Relaxed structures: amorphous Al56Si38Ti6 oxynitride with 32% N

A learned potential made each cell by melting and quenching, and set its density. DFT then relaxed only the atoms.

A cell of the glass (Al17N15O31Si12Ti2), relaxed in r2SCAN:
77
Lattice="9.7198 0 0 0 9.7198 0 0 0 9.7198" pbc="T T T"
Si 2.847 3.256 0.028
O 6.953 0.702 0.131
O 0.896 7.329 0.111
Al 5.257 4.95 0.229
Si 0.437 1.594 0.344
Al 8.151 3.691 0.431
Al 0.902 5.604 0.381
N 9.618 9.694 0.618
O 7.619 7.961 0.844
Si 7.883 9.523 1.082
Al 1.144 8.42 1.53
N 3.014 3.239 1.753
O 0.539 2.248 1.916
O 5.737 5.21 1.872
Al 6.613 6.891 1.861
O 4.806 0.812 2.027
N 0.852 5.064 2.107
O 2.784 8.631 2.062
O 7.895 3.215 2.186
O 7.988 5.851 2.52
Si 1.535 3.573 2.559
O 7.809 0.345 2.722
Al 4.209 2.219 2.853
N 0.207 7.742 2.929
Si 9.527 6.092 3.034
N 5.886 8.086 3.037
Ti 4.203 9.194 3.045
Al 6.722 4.335 3.096
Al 8.847 1.856 3.213
O 5.593 2.981 3.762
O 0.408 0.591 4.008
O 3.238 1.2 3.952
Si 6.869 9.068 3.987
N 1.372 3.27 4.239
Si 0.125 8.668 4.35
O 6.689 5.179 4.605
O 0.012 5.598 4.578
N 5.907 0.4 4.886
Al 1.78 1.514 4.889
O 8.182 2.416 4.855
N 8.228 8.501 4.989
O 3.834 8.475 5.083
Al 6.396 2.109 5.179
Si 1.209 4.684 5.255
O 1.206 8.236 5.45
N 2.643 5.542 5.57
Al 2.693 7.379 5.757
Al 4.515 0.045 6.053
Si 6.543 5.386 6.149
Al 9.113 2.967 6.317
O 0.653 1.626 6.49
O 3.041 1.09 6.552
Si 7.973 7.944 6.597
N 0.662 4.244 6.794
O 7.846 4.485 6.803
N 6.6 6.972 6.771
N 5.177 4.643 6.879
N 6.315 2.068 7.126
Ti 3.317 5.116 7.277
O 3.549 6.975 7.407
O 9.221 7.107 7.415
Si 1.773 1.055 7.613
Al 9.172 5.325 7.634
O 5.229 9.217 7.669
O 8.074 9.181 7.721
Si 5.674 3.383 7.957
Al 5.22 7.439 7.957
O 1.334 9.3 7.993
Al 6.645 0.529 8.145
Al 9.711 8.458 8.69
N 4.278 3.57 8.947
N 1.894 1.899 9.159
O 9.001 2.425 9.316
O 6.643 3.971 9.253
O 2.165 4.735 9.251
O 9.075 5.079 9.396
O 5.324 6.612 9.487

A cell of the glass (Al19N15O34Si12Ti2), relaxed in r2SCAN:
82
Lattice="9.9032 0 0 0 9.9032 0 0 0 9.9032" pbc="T T T"
O 7.518 1.499 0.058
N 3.859 4.335 0.3
Si 5.561 4.763 0.631
Al 7.095 7.421 0.607
Ti 3.996 2.419 0.909
O 8.884 7.289 0.861
Si 1.366 0.972 1.171
Al 2.386 5.085 1.232
Si 8.083 0.685 1.277
N 9.711 0.269 1.414
N 5.937 6.232 1.411
O 7.148 9.133 1.361
N 2.674 9.703 1.519
O 5.675 3.393 1.634
N 1.968 2.432 1.815
Al 9.586 8.428 2.101
O 3.175 6.408 2.263
O 4.696 1.301 2.623
Al 4.811 6.789 2.695
O 1.517 4.795 2.815
O 5.02 8.62 2.842
Si 3.767 9.791 2.802
N 7.594 1.199 2.929
O 1.032 7.811 2.879
Al 6.128 2.427 3.055
Al 6.77 9.341 3.225
Si 1.384 3.19 3.251
Al 1.818 6.444 3.514
O 8.282 8.283 3.481
N 9.641 3.102 3.722
O 0.235 0.442 4.112
Si 8.933 1.599 4.098
N 7.809 5.698 4.119
O 5.119 6.024 4.312
N 3.127 9.699 4.391
O 2.305 2.939 4.547
N 6.272 3.419 4.553
Al 9.177 4.606 4.72
Si 8.539 7.113 4.652
Si 6.427 5.084 4.755
N 0.179 6.325 4.894
O 6.26 9.683 4.944
O 2.735 6.43 5.157
Ti 1.487 9.789 5.28
O 8.417 1.493 5.607
Al 4.506 9.754 5.605
O 7.912 7.86 6.001
Al 2.975 2.696 6.129
Al 4.333 5.948 6.051
Si 1.359 6.671 6.057
O 4.427 1.549 6.173
Al 5.552 2.957 6.165
O 4.145 4.09 6.215
O 8.875 4.221 6.422
O 6.276 5.469 6.432
O 1.288 8.271 6.359
Si 6.652 8.84 6.39
N 5.045 8.185 6.504
O 1.737 1.21 6.615
Al 8.469 2.566 6.955
O 1.406 5.483 7.158
O 6.73 2.581 7.43
O 6.841 9.836 7.644
O 3.899 6.131 7.842
O 2.486 3.133 7.878
Al 0.075 4.528 8.027
Al 7.135 5.709 8.048
Si 1.349 1.893 8.141
N 9.788 2.666 8.213
Al 4.794 7.626 8.232
O 8.885 5.917 8.437
Al 2.788 4.867 8.533
Al 6.386 1.33 8.658
O 6.492 7.256 8.791
O 6.468 4.595 9.219
O 3.917 8.691 9.224
N 1.828 0.833 9.374
O 4.819 1.626 9.483
O 1.318 8.052 9.544
Al 0.211 6.691 9.603
N 1.296 5.202 9.671
Si 2.489 9.136 9.765

A cell of the glass (Al18N16O33Si13Ti2), relaxed in r2SCAN:
82
Lattice="9.932 0 0 0 9.932 0 0 0 9.932" pbc="T T T"
N 8.141 4.005 0.103
O 2.822 2.411 0.182
O 5.204 3.324 0.188
Si 9.839 3.664 0.162
N 0.133 1.969 0.257
Si 7.72 5.621 0.436
Al 2.412 6.949 0.439
O 6.013 5.714 0.532
O 3.921 8.002 0.527
O 3.458 5.472 0.575
Si 9.13 0.656 0.969
N 7.504 1.28 0.993
O 4.63 0.615 1.209
Al 5.285 7.204 1.273
N 6.788 8.346 1.378
O 0.581 4.362 1.584
Al 3.751 2.201 1.69
Al 6.271 0.203 1.804
N 8.464 6.116 1.865
N 1.351 7.091 1.984
Si 0.165 5.875 2.242
O 9.347 0.088 2.512
O 4.876 2.956 2.804
Al 7.37 7.22 2.815
N 2.211 1.954 2.897
O 5.686 6.529 2.881
Ti 1.013 3.303 3.416
Si 2.032 7.782 3.403
O 2.672 9.291 3.436
O 6.657 0.449 3.541
O 9.301 2.663 3.685
O 0.202 5.434 3.823
O 3.033 6.711 3.989
Al 9.376 9.095 3.991
Si 2.657 0.87 4.129
Al 8.05 1.538 4.214
Al 4.671 6.475 4.31
N 8.18 7.686 4.405
Al 5.095 2.929 4.503
O 0.786 8.003 4.493
O 5.279 8.108 4.819
O 2.047 3.787 4.859
Al 5.46 9.926 4.869
N 4.141 1.234 4.959
Al 9.655 6.622 5.003
O 9.194 0.434 5.157
O 6.838 2.552 5.158
N 4.697 4.807 5.261
O 1.734 0.88 5.556
Al 6.865 8.071 5.693
Si 3.092 4.336 5.977
N 6.609 9.764 6.28
Si 0.339 0.903 6.577
O 6.716 6.598 6.596
O 9.586 6.119 6.687
Al 7.604 2.625 6.793
O 3.673 3.097 6.838
Al 5.706 5.114 6.786
O 2.376 5.503 6.785
Al 3.26 1.397 6.872
O 9.249 2.148 6.858
O 7.279 4.311 7.23
O 0.294 9.407 7.41
Al 8.063 5.914 7.542
Si 5.976 0.217 7.771
O 1.615 1.644 7.783
Al 1.085 5.82 7.872
N 4.313 0.356 8.039
O 6.73 1.763 8.111
O 4.824 5.226 8.234
O 0.567 4.443 8.861
N 1.337 7.256 8.93
Si 0.731 8.834 8.944
O 6.567 9.118 8.886
N 7.997 6.752 9.141
Si 1.653 1.528 9.457
Al 3.757 9.689 9.726
N 1.911 9.814 9.727
Ti 6.876 2.596 9.848
Si 4.721 4.835 9.758
Si 7.711 8.349 9.756
N 9.184 9.197 9.867

A cell of the glass (Al17N15O31Si12Ti2), relaxed in r2SCAN:
77
Lattice="9.7198 0 0 0 9.7198 0 0 0 9.7198" pbc="T T T"
O 8.994 3.67 0.141
O 7.849 1.291 0.231
Ti 3.382 6.638 0.374
O 5.147 0.857 0.556
O 7.116 5.712 0.699
Al 8.908 5.49 0.75
Al 6.248 4.165 0.853
N 2.734 3.087 0.994
N 4.593 7.936 1.039
Si 1.888 1.583 1.22
Si 8.632 2.426 1.177
O 7.655 8.251 1.222
O 4.733 5.046 1.275
Al 6.222 7.117 1.448
O 0.557 8.684 1.414
Si 4.499 9.576 1.612
O 2.429 5.901 1.777
N 0.273 1.792 1.958
N 2.973 0.533 2.195
N 7.502 3.306 2.191
Ti 3.305 4.394 2.213
O 9.21 6.407 2.208
Si 9.033 8.015 2.244
O 5.356 9.472 3.096
O 5.958 6.86 3.196
Al 9.63 0.862 3.52
N 8.781 8.961 3.586
O 4.467 4.256 3.798
Si 7.955 3.407 3.867
Si 2.986 0.681 3.951
Al 5.654 5.472 4.249
Al 5.028 8.053 4.319
O 1.445 0.991 4.354
O 9.523 3.659 4.352
Al 5.925 0.869 4.55
N 7.7 1.863 4.619
O 7.274 4.774 4.613
N 4.231 1.602 4.678
O 3.227 8.789 4.66
O 2.265 3.718 5.219
Al 3.933 3.273 5.264
O 4.769 6.542 5.309
Al 8.873 8.472 5.329
O 0.762 7.926 5.485
O 5.922 9.062 5.522
Si 0.755 3.742 5.714
Si 2.161 8.461 5.953
O 7.793 7.275 6.103
Al 8.236 5.583 6.156
O 8.593 0.092 6.381
Si 8.218 1.634 6.355
O 4.98 4.141 6.497
N 0.359 5.152 6.594
O 2.712 7.158 6.772
O 2.053 0.093 6.876
N 0.162 2.437 6.935
Al 4.251 6.125 7.039
Al 6.454 8.208 7.032
N 6.793 1.998 7.215
Si 6.25 3.598 7.516
N 7.572 4.604 7.485
Si 1.63 1.431 7.733
O 2.796 2.544 7.792
O 5.483 7.024 7.807
Al 1.551 6.15 7.9
Al 9.248 4.209 8.1
O 6.646 9.336 8.4
N 3.21 5.357 8.517
O 9.375 8.66 8.727
Al 6.177 1.369 8.931
Al 3.574 3.569 9.031
O 0.195 5.712 9.045
N 5.522 3.271 9.084
O 2.034 7.676 9.203
N 1.532 0.799 9.379
Al 7.963 9.254 9.502
Si 0.994 8.884 9.578

A cell of the glass (Al19N15O34Si12Ti2), relaxed in r2SCAN:
82
Lattice="9.9032 0 0 0 9.9032 0 0 0 9.9032" pbc="T T T"
Si 6.162 0.25 0.049
N 9.759 7.991 0.027
Al 0.381 6.096 0.102
O 1.155 0.57 0.171
O 6.691 8.5 0.347
Al 7.249 4.735 0.411
O 5.906 5.902 0.361
Al 4.33 5.015 0.656
Al 5.504 7.425 1.262
O 3.771 6.598 1.42
N 5.927 1.147 1.489
Al 1.706 0.705 1.872
O 0.818 6.233 1.872
Al 0.108 8.005 1.9
O 4.513 8.869 1.869
O 7.433 3.928 1.97
O 1.652 8.817 2.142
Al 6.037 2.833 2.156
N 4.631 4.094 2.304
O 3.289 1.242 2.355
Al 3.139 7.906 2.446
Si 4.751 0.467 2.529
O 0.42 1.453 2.709
O 6.167 6.821 2.803
O 8.628 8.043 2.825
Si 0.649 5.371 3.321
N 1.468 3.881 3.379
O 8.921 5.401 3.423
Al 5.296 5.456 3.546
Al 3.305 3.656 3.591
Al 7.748 6.833 3.675
Al 7.759 3.979 3.822
Si 0.523 2.496 3.925
O 6.367 2.812 3.937
N 5.16 0.365 4.163
N 3.509 7.909 4.243
O 3.729 5.302 4.42
O 6.775 5.361 4.646
N 1.182 6.409 4.602
N 9.017 3.052 4.687
Si 2.877 6.577 5.037
O 3.822 2.695 5.068
Si 4.63 8.933 5.068
Al 5.505 1.92 5.207
O 0.378 8.997 5.266
N 1.125 1.798 5.368
O 8.398 7.266 5.378
O 5.906 7.974 5.501
Si 0.164 7.436 5.558
Ti 9.702 0.598 6.155
N 7.796 0.342 6.303
Al 2.592 2.277 6.274
Al 7.312 8.531 6.324
Ti 9.766 3.567 6.385
O 4.028 9.594 6.409
Al 7.223 5.821 6.523
O 3.071 6.621 6.641
O 8.728 4.958 6.714
N 6.015 2.352 7.017
O 1.886 3.81 6.995
O 0.561 7.17 7.099
O 5.873 5.074 7.26
Si 7.477 1.538 7.525
N 9.129 2.253 7.574
O 7.45 7.391 7.687
O 2.504 1.398 7.814
Si 2.041 6.998 7.84
O 0.236 0.018 7.933
Al 3.513 9.817 8.031
Si 5.544 3.722 8.075
Si 2.328 4.157 8.601
N 2.384 8.457 8.627
Al 0.822 1.745 8.676
N 4.003 4.042 8.937
O 7.361 0.772 8.992
N 1.789 5.742 8.95
O 4.809 0.071 9.137
Si 0.915 9.083 9.156
O 6.6 3.5 9.321
Al 7.983 7.535 9.357
O 1.31 3.229 9.477
O 8.535 5.814 9.849

A cell of the glass (Al18N16O33Si13Ti2), relaxed in r2SCAN:
82
Lattice="9.932 0 0 0 9.932 0 0 0 9.932" pbc="T T T"
N 9.717 3.122 0.511
O 5.984 5.446 0.492
O 2.926 2.95 0.639
Ti 1.419 3.932 0.697
O 0.723 5.919 0.891
Si 6.802 6.709 1.018
O 5.555 2.268 1.187
O 3.065 6.458 1.249
O 0.182 8.472 1.401
O 8.313 6.425 1.489
Si 6.381 0.909 1.622
Al 1.328 9.776 1.587
Si 9.767 6.982 1.815
Si 9.207 2.248 1.93
Al 4.134 2.957 1.899
N 7.941 1.179 2.124
N 0.559 1.228 2.527
N 5.957 7.07 2.475
O 1.781 4.064 2.715
O 4.409 4.614 2.656
N 5.516 9.837 2.67
Al 2.845 5.529 2.753
O 2.565 9.124 2.763
O 3.413 1.887 3.144
O 6.955 4.526 3.118
O 8.016 8.647 3.235
O 9.123 3.19 3.331
Si 5.71 5.535 3.257
O 0.499 6.799 3.304
Si 6.414 8.522 3.35
Al 3.901 0.189 3.531
Al 1.685 2.365 3.453
Al 8.961 0.191 3.559
Al 1.765 8.056 3.943
Si 8.042 4.022 4.232
N 2.622 6.371 4.399
O 0.47 9.152 4.492
O 8.897 5.232 4.833
N 5.386 5.79 4.874
Al 0.567 5.885 4.944
O 6.022 8.579 4.92
O 1.471 2.08 5.175
N 3.525 9.831 5.349
N 8.399 0.53 5.417
N 7.138 3.263 5.538
Si 3.864 6.068 5.569
Al 5.971 4.609 6.132
Al 6.885 9.486 6.144
O 0.463 7.223 6.175
Ti 9.63 8.991 6.212
O 1.21 4.854 6.312
Al 2.384 0.96 6.38
Si 7.986 1.97 6.455
Al 0.916 3.13 6.513
O 4.055 4.707 6.597
O 3.7 7.3 6.61
Si 4.12 8.863 6.632
N 9.302 2.697 7.275
N 8.062 8.271 7.29
O 0.974 9.857 7.281
O 2.389 2.468 7.396
O 5.563 8.858 7.368
N 6.876 1.057 7.456
O 6.506 5.626 7.627
Al 0.816 6.108 7.666
O 3.272 9.662 7.837
Al 3.288 3.834 8.034
Si 7.831 6.703 8.039
N 9.065 5.627 8.345
O 4.917 3.304 8.566
Si 1.876 9.198 8.593
Al 6.855 9.235 8.571
N 1.653 7.541 8.746
Al 8.954 3.731 8.766
Al 6.162 1.942 8.938
Al 6.104 4.542 9.023
N 2.084 4.947 8.951
O 7.297 3.297 9.165
O 7.045 7.57 9.483
O 1.815 0.151 9.901
O 6.391 0.373 9.916
Si 2.072 6.403 9.907
